Relaxed structures from a DFT study of an adlayer of atomic Mo on Mo/N-terminated β-Mo2N(001)

They can include metastable forms and reference structures, such as a clean host or a free molecule. Learned potentials proposed many of the starting structures, and made any amorphous part.

A slab (Mo73N36), relaxed in rev-vdW-DF2 with the first 72 atoms held:
109
Lattice="12.0037 0 0 -3.0009 9.0027 0 0 0 27.5" pbc="T T F"
Mo 1.511 1.5 6
Mo 7.512 1.5 6
Mo -1.49 4.501 6
Mo 4.511 4.501 6
Mo 1.51 7.502 6
Mo 7.512 7.502 6
N 0.01 0 6.094
N 6.012 0 6.094
N 3.011 3.001 6.094
N 9.013 3.001 6.094
N 0.01 6.002 6.094
N 6.012 6.002 6.094
Mo 4.511 1.5 6.189
Mo 10.513 1.5 6.189
Mo 1.511 4.501 6.189
Mo 7.512 4.501 6.189
Mo -1.49 7.502 6.189
Mo 4.511 7.502 6.189
Mo 3.011 0 7.997
Mo 9.013 0 7.997
Mo 0.01 3.001 7.997
Mo 6.012 3.001 7.997
Mo 3.011 6.002 7.997
Mo 9.013 6.002 7.997
N 1.511 1.5 8.091
N 7.512 1.5 8.091
N -1.49 4.501 8.091
N 4.511 4.501 8.091
N 1.51 7.502 8.091
N 7.512 7.502 8.091
Mo 0.01 0 8.185
Mo 6.012 0 8.185
Mo 3.011 3.001 8.185
Mo 9.013 3.001 8.185
Mo 0.01 6.002 8.185
Mo 6.012 6.002 8.185
Mo 4.511 1.5 9.993
Mo 10.513 1.5 9.993
Mo 1.511 4.501 9.993
Mo 7.512 4.501 9.993
Mo -1.49 7.502 9.993
Mo 4.511 7.502 9.993
N 3.011 0 10.088
N 9.013 0 10.088
N 0.01 3.001 10.088
N 6.012 3.001 10.088
N 3.011 6.002 10.088
N 9.013 6.002 10.088
Mo 1.511 1.5 10.182
Mo 7.512 1.5 10.182
Mo -1.49 4.501 10.182
Mo 4.511 4.501 10.182
Mo 1.51 7.502 10.182
Mo 7.512 7.502 10.182
Mo 0.01 0 11.99
Mo 6.012 0 11.99
Mo 3.011 3.001 11.99
Mo 9.013 3.001 11.99
Mo 0.01 6.002 11.99
Mo 6.012 6.002 11.99
N 4.511 1.5 12.084
N 10.513 1.5 12.084
N 1.511 4.501 12.084
N 7.512 4.501 12.084
N -1.49 7.502 12.084
N 4.511 7.502 12.084
Mo 3.011 0 12.178
Mo 9.013 0 12.178
Mo 0.01 3.001 12.178
Mo 6.012 3.001 12.178
Mo 3.011 6.002 12.178
Mo 9.013 6.002 12.178
N 0.008 0.005 14.054
Mo 1.507 1.518 14.131
Mo 7.516 1.482 14.135
N 3.004 3.006 14.054
N 9.015 2.998 14.054
Mo 4.502 4.489 14.145
N -0.004 6.022 14.052
N 6.028 5.984 14.052
Mo 1.524 7.512 14.142
N 3.019 8.999 14.054
Mo 4.514 1.501 14.241
Mo 1.499 4.524 14.245
Mo 7.553 4.53 14.246
Mo 10.499 4.509 14.163
Mo -1.532 7.469 14.245
Mo 4.522 7.477 14.244
Mo 7.528 7.493 14.163
Mo 10.514 1.5 14.261
Mo 0.005 3.006 15.986
Mo 0.011 5.976 16.045
Mo 3.014 6.002 15.988
Mo 6.011 6.025 16.045
Mo 9.016 6.002 15.992
Mo 6.02 8.995 15.987
Mo 3.039 0.04 16.1
Mo 5.959 0.039 16.101
Mo 3.073 2.963 16.101
Mo 5.988 2.956 16.091
Mo 9.036 3.008 16.052
Mo 8.991 8.991 16.052
N 1.433 1.516 16.261
N 7.589 1.482 16.267
N -1.501 4.514 16.346
N 4.521 4.564 16.288
N 1.506 7.431 16.282
N 7.524 7.484 16.345
Mo 4.496 1.483 17.601

A slab (Mo76N36), relaxed in rev-vdW-DF2 with the first 72 atoms held:
112
Lattice="12.0037 0 0 -3.0009 9.0027 0 0 0 27.5" pbc="T T F"
Mo 1.511 1.5 6
Mo 7.512 1.5 6
Mo -1.49 4.501 6
Mo 4.511 4.501 6
Mo 1.51 7.502 6
Mo 7.512 7.502 6
N 0.01 0 6.094
N 6.012 0 6.094
N 3.011 3.001 6.094
N 9.013 3.001 6.094
N 0.01 6.002 6.094
N 6.012 6.002 6.094
Mo 4.511 1.5 6.189
Mo 10.513 1.5 6.189
Mo 1.511 4.501 6.189
Mo 7.512 4.501 6.189
Mo -1.49 7.502 6.189
Mo 4.511 7.502 6.189
Mo 3.011 0 7.997
Mo 9.013 0 7.997
Mo 0.01 3.001 7.997
Mo 6.012 3.001 7.997
Mo 3.011 6.002 7.997
Mo 9.013 6.002 7.997
N 1.511 1.5 8.091
N 7.512 1.5 8.091
N -1.49 4.501 8.091
N 4.511 4.501 8.091
N 1.51 7.502 8.091
N 7.512 7.502 8.091
Mo 0.01 0 8.185
Mo 6.012 0 8.185
Mo 3.011 3.001 8.185
Mo 9.013 3.001 8.185
Mo 0.01 6.002 8.185
Mo 6.012 6.002 8.185
Mo 4.511 1.5 9.993
Mo 10.513 1.5 9.993
Mo 1.511 4.501 9.993
Mo 7.512 4.501 9.993
Mo -1.49 7.502 9.993
Mo 4.511 7.502 9.993
N 3.011 0 10.088
N 9.013 0 10.088
N 0.01 3.001 10.088
N 6.012 3.001 10.088
N 3.011 6.002 10.088
N 9.013 6.002 10.088
Mo 1.511 1.5 10.182
Mo 7.512 1.5 10.182
Mo -1.49 4.501 10.182
Mo 4.511 4.501 10.182
Mo 1.51 7.502 10.182
Mo 7.512 7.502 10.182
Mo 0.01 0 11.99
Mo 6.012 0 11.99
Mo 3.011 3.001 11.99
Mo 9.013 3.001 11.99
Mo 0.01 6.002 11.99
Mo 6.012 6.002 11.99
N 4.511 1.5 12.084
N 10.513 1.5 12.084
N 1.511 4.501 12.084
N 7.512 4.501 12.084
N -1.49 7.502 12.084
N 4.511 7.502 12.084
Mo 3.011 0 12.179
Mo 9.013 0 12.179
Mo 0.01 3.001 12.179
Mo 6.012 3.001 12.179
Mo 3.011 6.002 12.179
Mo 9.013 6.002 12.179
Mo 4.496 4.53 13.912
N 5.991 0.01 14.048
Mo 7.577 1.433 14.034
N 9.034 2.987 14.045
N 0.005 6.008 14.05
N -2.976 8.994 14.04
N 2.994 3.018 14.081
N 6.016 5.984 14.079
Mo 7.521 7.499 14.087
Mo 1.461 7.569 14.123
Mo 4.418 1.425 14.209
Mo 1.511 1.513 14.168
Mo 10.54 1.51 14.244
Mo 1.425 4.426 14.231
Mo -1.493 4.479 14.182
Mo 7.605 4.575 14.217
Mo 4.537 7.54 14.192
Mo -1.481 7.503 14.254
Mo 0.012 0.03 16.029
Mo 0.008 3.018 16.017
N 4.439 4.484 15.971
Mo -0.009 5.987 16.04
Mo 5.967 8.932 16.028
Mo 3.05 0.06 16.06
N 7.585 1.435 16.127
Mo 6.036 2.909 16.105
Mo 8.958 3.066 16.078
Mo 8.974 5.962 16.08
Mo 3.051 6.095 16.122
Mo 2.974 8.956 16.121
Mo 3.034 2.837 16.162
Mo 6.077 6.115 16.185
N 7.594 7.553 16.242
N 1.406 7.498 16.279
N 1.436 1.485 16.363
N -1.465 4.486 16.354
Mo 7.226 4.463 17.722
Mo 4.364 7.096 17.832
Mo 4.816 1.918 17.858
Mo 4.699 4.521 17.953

A slab (Mo76N36), relaxed in rev-vdW-DF2 with the first 72 atoms held:
112
Lattice="12.0037 0 0 -3.0009 9.0027 0 0 0 27.5" pbc="T T F"
Mo 1.511 1.5 6
Mo 7.512 1.5 6
Mo -1.49 4.501 6
Mo 4.511 4.501 6
Mo 1.51 7.502 6
Mo 7.512 7.502 6
N 0.01 0 6.094
N 6.012 0 6.094
N 3.011 3.001 6.094
N 9.013 3.001 6.094
N 0.01 6.002 6.094
N 6.012 6.002 6.094
Mo 4.511 1.5 6.189
Mo 10.513 1.5 6.189
Mo 1.511 4.501 6.189
Mo 7.512 4.501 6.189
Mo -1.49 7.502 6.189
Mo 4.511 7.502 6.189
Mo 3.011 0 7.997
Mo 9.013 0 7.997
Mo 0.01 3.001 7.997
Mo 6.012 3.001 7.997
Mo 3.011 6.002 7.997
Mo 9.013 6.002 7.997
N 1.511 1.5 8.091
N 7.512 1.5 8.091
N -1.49 4.501 8.091
N 4.511 4.501 8.091
N 1.51 7.502 8.091
N 7.512 7.502 8.091
Mo 0.01 0 8.185
Mo 6.012 0 8.185
Mo 3.011 3.001 8.185
Mo 9.013 3.001 8.185
Mo 0.01 6.002 8.185
Mo 6.012 6.002 8.185
Mo 4.511 1.5 9.993
Mo 10.513 1.5 9.993
Mo 1.511 4.501 9.993
Mo 7.512 4.501 9.993
Mo -1.49 7.502 9.993
Mo 4.511 7.502 9.993
N 3.011 0 10.088
N 9.013 0 10.088
N 0.01 3.001 10.088
N 6.012 3.001 10.088
N 3.011 6.002 10.088
N 9.013 6.002 10.088
Mo 1.511 1.5 10.182
Mo 7.512 1.5 10.182
Mo -1.49 4.501 10.182
Mo 4.511 4.501 10.182
Mo 1.51 7.502 10.182
Mo 7.512 7.502 10.182
Mo 0.01 0 11.99
Mo 6.012 0 11.99
Mo 3.011 3.001 11.99
Mo 9.013 3.001 11.99
Mo 0.01 6.002 11.99
Mo 6.012 6.002 11.99
N 4.511 1.5 12.084
N 10.513 1.5 12.084
N 1.511 4.501 12.084
N 7.512 4.501 12.084
N -1.49 7.502 12.084
N 4.511 7.502 12.084
Mo 3.011 0 12.178
Mo 9.013 0 12.178
Mo 0.01 3.001 12.178
Mo 6.012 3.001 12.178
Mo 3.011 6.002 12.178
Mo 9.013 6.002 12.178
N 3.016 2.994 14.046
N 0.008 6.005 14.046
N 0.005 0.004 14.051
Mo 1.46 1.551 14.051
N 9.007 3.005 14.058
N 6.021 5.994 14.058
Mo 1.563 7.45 14.052
N 3.02 8.995 14.051
Mo 7.505 1.486 14.165
Mo 4.611 1.589 14.227
Mo -1.486 4.518 14.152
Mo 1.512 4.5 14.245
Mo 4.51 4.482 14.152
Mo -1.586 7.411 14.227
Mo 7.523 7.514 14.165
Mo 10.516 1.509 14.256
Mo 7.514 4.499 14.254
Mo 4.512 7.49 14.256
Mo 0.011 9.001 15.927
Mo -0.002 3.013 16
Mo 6.008 2.988 16.046
Mo 9.043 2.972 16.049
Mo 3.026 5.987 16.001
Mo 5.985 6.027 16.049
Mo 9.02 6.011 16.046
Mo 6.013 9.001 15.992
Mo 6.02 0.083 16.104
Mo 3.097 3.01 16.095
Mo -0.072 5.988 16.095
Mo 9.009 8.916 16.104
N 1.467 1.551 16.179
N 1.557 7.449 16.179
N 7.565 1.515 16.344
N 4.555 4.525 16.333
N 10.472 4.474 16.333
N 7.463 7.484 16.344
Mo 4.36 1.337 17.88
Mo -1.336 7.661 17.879
Mo 1.993 1.019 18.155
Mo 1.031 7.98 18.155

A slab (Mo76N36), relaxed in rev-vdW-DF2 with the first 72 atoms held:
112
Lattice="12.0037 0 0 -3.0009 9.0027 0 0 0 27.5" pbc="T T F"
Mo 1.511 1.5 6
Mo 7.512 1.5 6
Mo -1.49 4.501 6
Mo 4.511 4.501 6
Mo 1.51 7.502 6
Mo 7.512 7.502 6
N 0.01 0 6.094
N 6.012 0 6.094
N 3.011 3.001 6.094
N 9.013 3.001 6.094
N 0.01 6.002 6.094
N 6.012 6.002 6.094
Mo 4.511 1.5 6.189
Mo 10.513 1.5 6.189
Mo 1.511 4.501 6.189
Mo 7.512 4.501 6.189
Mo -1.49 7.502 6.189
Mo 4.511 7.502 6.189
Mo 3.011 0 7.997
Mo 9.013 0 7.997
Mo 0.01 3.001 7.997
Mo 6.012 3.001 7.997
Mo 3.011 6.002 7.997
Mo 9.013 6.002 7.997
N 1.511 1.5 8.091
N 7.512 1.5 8.091
N -1.49 4.501 8.091
N 4.511 4.501 8.091
N 1.51 7.502 8.091
N 7.512 7.502 8.091
Mo 0.01 0 8.185
Mo 6.012 0 8.185
Mo 3.011 3.001 8.185
Mo 9.013 3.001 8.185
Mo 0.01 6.002 8.185
Mo 6.012 6.002 8.185
Mo 4.511 1.5 9.993
Mo 10.513 1.5 9.993
Mo 1.511 4.501 9.993
Mo 7.512 4.501 9.993
Mo -1.49 7.502 9.993
Mo 4.511 7.502 9.993
N 3.011 0 10.088
N 9.013 0 10.088
N 0.01 3.001 10.088
N 6.012 3.001 10.088
N 3.011 6.002 10.088
N 9.013 6.002 10.088
Mo 1.511 1.5 10.182
Mo 7.512 1.5 10.182
Mo -1.49 4.501 10.182
Mo 4.511 4.501 10.182
Mo 1.51 7.502 10.182
Mo 7.512 7.502 10.182
Mo 0.01 0 11.99
Mo 6.012 0 11.99
Mo 3.011 3.001 11.99
Mo 9.013 3.001 11.99
Mo 0.01 6.002 11.99
Mo 6.012 6.002 11.99
N 4.511 1.5 12.084
N 10.513 1.5 12.084
N 1.511 4.501 12.084
N 7.512 4.501 12.084
N -1.49 7.502 12.084
N 4.511 7.502 12.084
Mo 3.011 0 12.178
Mo 9.013 0 12.178
Mo 0.01 3.001 12.178
Mo 6.012 3.001 12.178
Mo 3.011 6.002 12.178
Mo 9.013 6.002 12.178
Mo 1.54 7.486 13.905
N 3.005 3.018 14.04
N 9.014 3.001 14.038
N 11.997 0.002 14.052
Mo 7.527 1.481 14.1
Mo 1.438 1.561 14.069
Mo 4.572 4.448 14.106
N 0 6.016 14.082
N 6.024 5.987 14.055
N 3 8.999 14.084
Mo 10.533 1.53 14.25
Mo 4.583 1.584 14.213
Mo 1.414 4.437 14.2
Mo -1.491 4.518 14.159
Mo 7.51 4.501 14.24
Mo -1.584 7.424 14.215
Mo 4.549 7.521 14.211
Mo 7.515 7.487 14.175
Mo 0.004 3.032 15.989
Mo 9.013 3.025 16.022
N 1.481 7.425 15.967
Mo 2.934 0.017 16.116
Mo 3.052 2.94 16.055
Mo 5.985 2.955 16.068
Mo 3.107 6.05 16.118
Mo 5.939 6.06 16.081
Mo 9.045 6.051 16.071
Mo -2.96 8.936 16.084
Mo 5.986 8.945 16.057
Mo 6.129 0.085 16.195
N 1.424 1.58 16.19
Mo -0.172 6.035 16.171
N 7.602 1.544 16.261
N 4.543 4.451 16.252
N 7.509 7.485 16.33
N 10.459 4.454 16.354
Mo 4.452 1.182 17.74
Mo 4.09 7.382 17.844
Mo -1.03 7.764 17.891
Mo 1.548 7.675 17.957

A slab (Mo76N36), relaxed in rev-vdW-DF2 with the first 72 atoms held:
112
Lattice="12.0037 0 0 -3.0009 9.0027 0 0 0 27.5" pbc="T T F"
Mo 1.511 1.5 6
Mo 7.512 1.5 6
Mo -1.49 4.501 6
Mo 4.511 4.501 6
Mo 1.51 7.502 6
Mo 7.512 7.502 6
N 0.01 0 6.094
N 6.012 0 6.094
N 3.011 3.001 6.094
N 9.013 3.001 6.094
N 0.01 6.002 6.094
N 6.012 6.002 6.094
Mo 4.511 1.5 6.189
Mo 10.513 1.5 6.189
Mo 1.511 4.501 6.189
Mo 7.512 4.501 6.189
Mo -1.49 7.502 6.189
Mo 4.511 7.502 6.189
Mo 3.011 0 7.997
Mo 9.013 0 7.997
Mo 0.01 3.001 7.997
Mo 6.012 3.001 7.997
Mo 3.011 6.002 7.997
Mo 9.013 6.002 7.997
N 1.511 1.5 8.091
N 7.512 1.5 8.091
N -1.49 4.501 8.091
N 4.511 4.501 8.091
N 1.51 7.502 8.091
N 7.512 7.502 8.091
Mo 0.01 0 8.185
Mo 6.012 0 8.185
Mo 3.011 3.001 8.185
Mo 9.013 3.001 8.185
Mo 0.01 6.002 8.185
Mo 6.012 6.002 8.185
Mo 4.511 1.5 9.993
Mo 10.513 1.5 9.993
Mo 1.511 4.501 9.993
Mo 7.512 4.501 9.993
Mo -1.49 7.502 9.993
Mo 4.511 7.502 9.993
N 3.011 0 10.088
N 9.013 0 10.088
N 0.01 3.001 10.088
N 6.012 3.001 10.088
N 3.011 6.002 10.088
N 9.013 6.002 10.088
Mo 1.511 1.5 10.182
Mo 7.512 1.5 10.182
Mo -1.49 4.501 10.182
Mo 4.511 4.501 10.182
Mo 1.51 7.502 10.182
Mo 7.512 7.502 10.182
Mo 0.01 0 11.99
Mo 6.012 0 11.99
Mo 3.011 3.001 11.99
Mo 9.013 3.001 11.99
Mo 0.01 6.002 11.99
Mo 6.012 6.002 11.99
N 4.511 1.5 12.084
N 10.513 1.5 12.084
N 1.511 4.501 12.084
N 7.512 4.501 12.084
N -1.49 7.502 12.084
N 4.511 7.502 12.084
Mo 3.011 0 12.178
Mo 9.013 0 12.178
Mo 0.01 3.001 12.178
Mo 6.012 3.001 12.178
Mo 3.011 6.002 12.178
Mo 9.013 6.002 12.178
N 6.012 6.002 14.017
N 5.991 0.02 14.054
Mo 7.512 1.5 14.124
N 2.997 3.012 14.058
N 9.033 2.981 14.054
Mo -1.461 4.469 14.148
Mo 4.498 4.502 14.109
N 0.01 6.002 14.058
Mo 1.481 7.534 14.148
Mo 7.526 7.501 14.11
N -2.978 8.992 14.058
Mo 1.51 1.5 14.173
Mo 7.527 4.477 14.226
Mo 4.496 7.527 14.226
Mo 4.464 1.483 14.251
Mo 10.56 1.518 14.251
Mo 1.473 4.463 14.264
Mo -1.453 7.541 14.264
Mo 3.015 0.003 16.012
Mo 0.006 2.998 16.011
Mo 0.047 0.062 16.075
Mo 2.974 2.938 16.075
Mo 8.972 3.024 16.067
Mo 6.06 3.053 16.066
Mo 8.961 5.93 16.072
Mo 0.01 6.002 16.053
Mo 6.011 6.003 16.053
Mo 3.063 6.074 16.072
Mo 3.05 8.981 16.067
Mo 5.963 8.951 16.066
N 7.512 1.501 16.293
N -1.442 4.468 16.313
N 4.448 4.464 16.263
N 1.461 7.535 16.313
N 7.575 7.54 16.264
N 1.51 1.5 16.403
Mo 7.364 4.692 17.929
Mo 4.659 7.311 17.929
Mo 4.978 4.923 18.224
Mo 7.047 7.08 18.224

A slab (Mo78N36), relaxed in rev-vdW-DF2 with the first 72 atoms held:
114
Lattice="12.0037 0 0 -3.0009 9.0027 0 0 0 27.5" pbc="T T F"
Mo 1.511 1.5 6
Mo 7.512 1.5 6
Mo -1.49 4.501 6
Mo 4.511 4.501 6
Mo 1.51 7.502 6
Mo 7.512 7.502 6
N 0.01 0 6.094
N 6.012 0 6.094
N 3.011 3.001 6.094
N 9.013 3.001 6.094
N 0.01 6.002 6.094
N 6.012 6.002 6.094
Mo 4.511 1.5 6.189
Mo 10.513 1.5 6.189
Mo 1.511 4.501 6.189
Mo 7.512 4.501 6.189
Mo -1.49 7.502 6.189
Mo 4.511 7.502 6.189
Mo 3.011 0 7.997
Mo 9.013 0 7.997
Mo 0.01 3.001 7.997
Mo 6.012 3.001 7.997
Mo 3.011 6.002 7.997
Mo 9.013 6.002 7.997
N 1.511 1.5 8.091
N 7.512 1.5 8.091
N -1.49 4.501 8.091
N 4.511 4.501 8.091
N 1.51 7.502 8.091
N 7.512 7.502 8.091
Mo 0.01 0 8.185
Mo 6.012 0 8.185
Mo 3.011 3.001 8.185
Mo 9.013 3.001 8.185
Mo 0.01 6.002 8.185
Mo 6.012 6.002 8.185
Mo 4.511 1.5 9.993
Mo 10.513 1.5 9.993
Mo 1.511 4.501 9.993
Mo 7.512 4.501 9.993
Mo -1.49 7.502 9.993
Mo 4.511 7.502 9.993
N 3.011 0 10.088
N 9.013 0 10.088
N 0.01 3.001 10.088
N 6.012 3.001 10.088
N 3.011 6.002 10.088
N 9.013 6.002 10.088
Mo 1.511 1.5 10.182
Mo 7.512 1.5 10.182
Mo -1.49 4.501 10.182
Mo 4.511 4.501 10.182
Mo 1.51 7.502 10.182
Mo 7.512 7.502 10.182
Mo 0.01 0 11.99
Mo 6.012 0 11.99
Mo 3.011 3.001 11.99
Mo 9.013 3.001 11.99
Mo 0.01 6.002 11.99
Mo 6.012 6.002 11.99
N 4.511 1.5 12.084
N 10.513 1.5 12.084
N 1.511 4.501 12.084
N 7.512 4.501 12.084
N -1.49 7.502 12.084
N 4.511 7.502 12.084
Mo 3.011 0 12.179
Mo 9.013 0 12.179
Mo 0.01 3.001 12.179
Mo 6.012 3.001 12.179
Mo 3.011 6.002 12.179
Mo 9.013 6.002 12.179
Mo 4.468 4.543 13.934
N 5.992 0.004 14.029
Mo 7.571 1.457 13.977
N 2.985 3.013 14.058
N 9.034 2.984 14.069
N 0.005 6.005 14.053
N 6.013 5.974 14.091
Mo 1.446 7.548 14.12
Mo 7.543 7.471 14.107
N -2.98 8.993 14.051
Mo 4.401 1.425 14.213
Mo 1.494 1.522 14.173
Mo 1.431 4.43 14.243
Mo -1.498 4.498 14.189
Mo 7.595 4.562 14.214
Mo 4.543 7.506 14.203
Mo 10.553 1.53 14.26
Mo -1.489 7.488 14.26
Mo 0.005 2.994 16.025
Mo 6.022 3.047 16.027
N 4.439 4.494 16.005
Mo 5.988 8.903 16.037
Mo -2.975 8.995 16.041
Mo 6.062 0.004 16.078
Mo 3.051 0.066 16.09
N 7.606 1.485 16.075
Mo 2.999 2.881 16.106
Mo 8.99 3.115 16.117
Mo -0.007 5.941 16.059
Mo 8.966 5.937 16.07
Mo 3.046 6.112 16.09
Mo 6.115 6.022 16.188
N 1.412 7.493 16.32
N 7.594 7.506 16.285
N 1.432 1.493 16.39
N -1.455 4.495 16.398
Mo 4.344 7.42 17.868
Mo 4.793 1.596 17.991
Mo 7.03 4.103 17.975
Mo 4.658 4.637 17.988
Mo 7.156 1.342 18.062
Mo 1.983 8.071 18.216

A slab (Mo78N36), relaxed in rev-vdW-DF2 with the first 72 atoms held:
114
Lattice="12.0037 0 0 -3.0009 9.0027 0 0 0 27.5" pbc="T T F"
Mo 1.511 1.5 6
Mo 7.512 1.5 6
Mo -1.49 4.501 6
Mo 4.511 4.501 6
Mo 1.51 7.502 6
Mo 7.512 7.502 6
N 0.01 0 6.094
N 6.012 0 6.094
N 3.011 3.001 6.094
N 9.013 3.001 6.094
N 0.01 6.002 6.094
N 6.012 6.002 6.094
Mo 4.511 1.5 6.189
Mo 10.513 1.5 6.189
Mo 1.511 4.501 6.189
Mo 7.512 4.501 6.189
Mo -1.49 7.502 6.189
Mo 4.511 7.502 6.189
Mo 3.011 0 7.997
Mo 9.013 0 7.997
Mo 0.01 3.001 7.997
Mo 6.012 3.001 7.997
Mo 3.011 6.002 7.997
Mo 9.013 6.002 7.997
N 1.511 1.5 8.091
N 7.512 1.5 8.091
N -1.49 4.501 8.091
N 4.511 4.501 8.091
N 1.51 7.502 8.091
N 7.512 7.502 8.091
Mo 0.01 0 8.185
Mo 6.012 0 8.185
Mo 3.011 3.001 8.185
Mo 9.013 3.001 8.185
Mo 0.01 6.002 8.185
Mo 6.012 6.002 8.185
Mo 4.511 1.5 9.993
Mo 10.513 1.5 9.993
Mo 1.511 4.501 9.993
Mo 7.512 4.501 9.993
Mo -1.49 7.502 9.993
Mo 4.511 7.502 9.993
N 3.011 0 10.088
N 9.013 0 10.088
N 0.01 3.001 10.088
N 6.012 3.001 10.088
N 3.011 6.002 10.088
N 9.013 6.002 10.088
Mo 1.511 1.5 10.182
Mo 7.512 1.5 10.182
Mo -1.49 4.501 10.182
Mo 4.511 4.501 10.182
Mo 1.51 7.502 10.182
Mo 7.512 7.502 10.182
Mo 0.01 0 11.99
Mo 6.012 0 11.99
Mo 3.011 3.001 11.99
Mo 9.013 3.001 11.99
Mo 0.01 6.002 11.99
Mo 6.012 6.002 11.99
N 4.511 1.5 12.084
N 10.513 1.5 12.084
N 1.511 4.501 12.084
N 7.512 4.501 12.084
N -1.49 7.502 12.084
N 4.511 7.502 12.084
Mo 3.011 0 12.179
Mo 9.013 0 12.179
Mo 0.01 3.001 12.179
Mo 6.012 3.001 12.179
Mo 3.011 6.002 12.179
Mo 9.013 6.002 12.179
Mo 7.537 1.49 13.968
Mo 4.449 4.514 13.981
N 0.014 6.007 14.018
N 6.046 6.001 14.041
Mo 1.565 7.46 14.021
N 0.023 0.006 14.123
N 6.041 0.005 14.062
Mo 1.546 1.496 14.114
N 3 3.003 14.062
N 9.034 2.995 14.057
Mo 10.476 4.527 14.083
Mo 4.49 1.484 14.191
Mo 10.637 1.583 14.2
Mo 1.476 4.485 14.244
Mo 7.579 4.578 14.229
Mo 4.496 7.449 14.201
Mo -1.515 7.529 14.223
Mo 7.551 7.446 14.276
N 7.699 1.478 16.039
Mo -0.007 3.095 15.999
Mo 3.053 6.036 15.984
Mo -0.047 6.077 15.997
Mo 0.121 8.973 16.008
Mo 5.948 3.024 16.058
Mo 8.96 3.214 16.146
N 4.335 4.416 16.065
Mo 5.856 5.865 16.123
Mo 8.957 6.01 16.106
Mo 6.018 8.84 16.095
Mo 0.349 0.332 16.233
Mo 2.917 2.864 16.169
N 1.514 7.424 16.203
Mo 2.968 8.927 16.161
N -1.455 4.58 16.305
N 7.932 7.908 16.334
N 1.122 2.148 17.232
Mo 4.893 1.656 17.81
Mo 7.257 4.178 17.842
Mo 4.713 7.785 17.835
Mo 2.352 0.895 18.037
Mo 7.421 1.385 17.997
Mo 7.206 6.88 17.952

A slab (Mo78N36), relaxed in rev-vdW-DF2 with the first 72 atoms held:
114
Lattice="12.0037 0 0 -3.0009 9.0027 0 0 0 27.5" pbc="T T F"
Mo 1.511 1.5 6
Mo 7.512 1.5 6
Mo -1.49 4.501 6
Mo 4.511 4.501 6
Mo 1.51 7.502 6
Mo 7.512 7.502 6
N 0.01 0 6.094
N 6.012 0 6.094
N 3.011 3.001 6.094
N 9.013 3.001 6.094
N 0.01 6.002 6.094
N 6.012 6.002 6.094
Mo 4.511 1.5 6.189
Mo 10.513 1.5 6.189
Mo 1.511 4.501 6.189
Mo 7.512 4.501 6.189
Mo -1.49 7.502 6.189
Mo 4.511 7.502 6.189
Mo 3.011 0 7.997
Mo 9.013 0 7.997
Mo 0.01 3.001 7.997
Mo 6.012 3.001 7.997
Mo 3.011 6.002 7.997
Mo 9.013 6.002 7.997
N 1.511 1.5 8.091
N 7.512 1.5 8.091
N -1.49 4.501 8.091
N 4.511 4.501 8.091
N 1.51 7.502 8.091
N 7.512 7.502 8.091
Mo 0.01 0 8.185
Mo 6.012 0 8.185
Mo 3.011 3.001 8.185
Mo 9.013 3.001 8.185
Mo 0.01 6.002 8.185
Mo 6.012 6.002 8.185
Mo 4.511 1.5 9.993
Mo 10.513 1.5 9.993
Mo 1.511 4.501 9.993
Mo 7.512 4.501 9.993
Mo -1.49 7.502 9.993
Mo 4.511 7.502 9.993
N 3.011 0 10.088
N 9.013 0 10.088
N 0.01 3.001 10.088
N 6.012 3.001 10.088
N 3.011 6.002 10.088
N 9.013 6.002 10.088
Mo 1.511 1.5 10.182
Mo 7.512 1.5 10.182
Mo -1.49 4.501 10.182
Mo 4.511 4.501 10.182
Mo 1.51 7.502 10.182
Mo 7.512 7.502 10.182
Mo 0.01 0 11.99
Mo 6.012 0 11.99
Mo 3.011 3.001 11.99
Mo 9.013 3.001 11.99
Mo 0.01 6.002 11.99
Mo 6.012 6.002 11.99
N 4.511 1.5 12.084
N 10.513 1.5 12.084
N 1.511 4.501 12.084
N 7.512 4.501 12.084
N -1.49 7.502 12.084
N 4.511 7.502 12.084
Mo 3.011 0 12.178
Mo 9.013 0 12.178
Mo 0.01 3.001 12.178
Mo 6.012 3.001 12.178
Mo 3.011 6.002 12.178
Mo 9.013 6.002 12.178
Mo 4.511 4.487 13.861
N 6.037 5.993 14.024
N -2.997 8.999 14.041
N 3.018 9.001 14.049
Mo 7.583 1.436 14.08
Mo 1.506 1.511 14.148
N 3.008 3.019 14.119
N 9.038 2.986 14.051
N -0.013 6.018 14.053
Mo 1.438 7.574 14.068
Mo 4.436 1.435 14.2
Mo 10.529 1.499 14.249
Mo 1.424 4.434 14.216
Mo -1.473 4.494 14.179
Mo 7.615 4.568 14.201
Mo 7.534 7.495 14.194
Mo 4.591 7.588 14.174
Mo -1.498 7.513 14.252
N 4.507 4.5 15.928
Mo 0.023 0.025 16.042
Mo 3.065 0.08 16.061
Mo 6.001 0.057 16.13
Mo 6.034 2.933 16.066
Mo 0.055 3.066 16.087
Mo 8.993 3.061 16.076
Mo 0.044 5.932 16.082
Mo 8.937 5.937 16.124
Mo 2.926 6.015 16.07
Mo 5.954 5.994 16.069
Mo 5.968 8.914 16.086
N 7.612 1.469 16.211
Mo 2.946 2.946 16.244
N 1.432 7.567 16.177
N 1.449 1.477 16.317
N -1.482 4.497 16.346
N 7.595 7.553 16.446
Mo 4.791 1.947 17.812
Mo 2.02 4.75 17.85
Mo 4.436 7.219 17.808
Mo 7.186 4.485 17.874
Mo 4.612 4.6 17.989
Mo 6.893 6.873 18.278
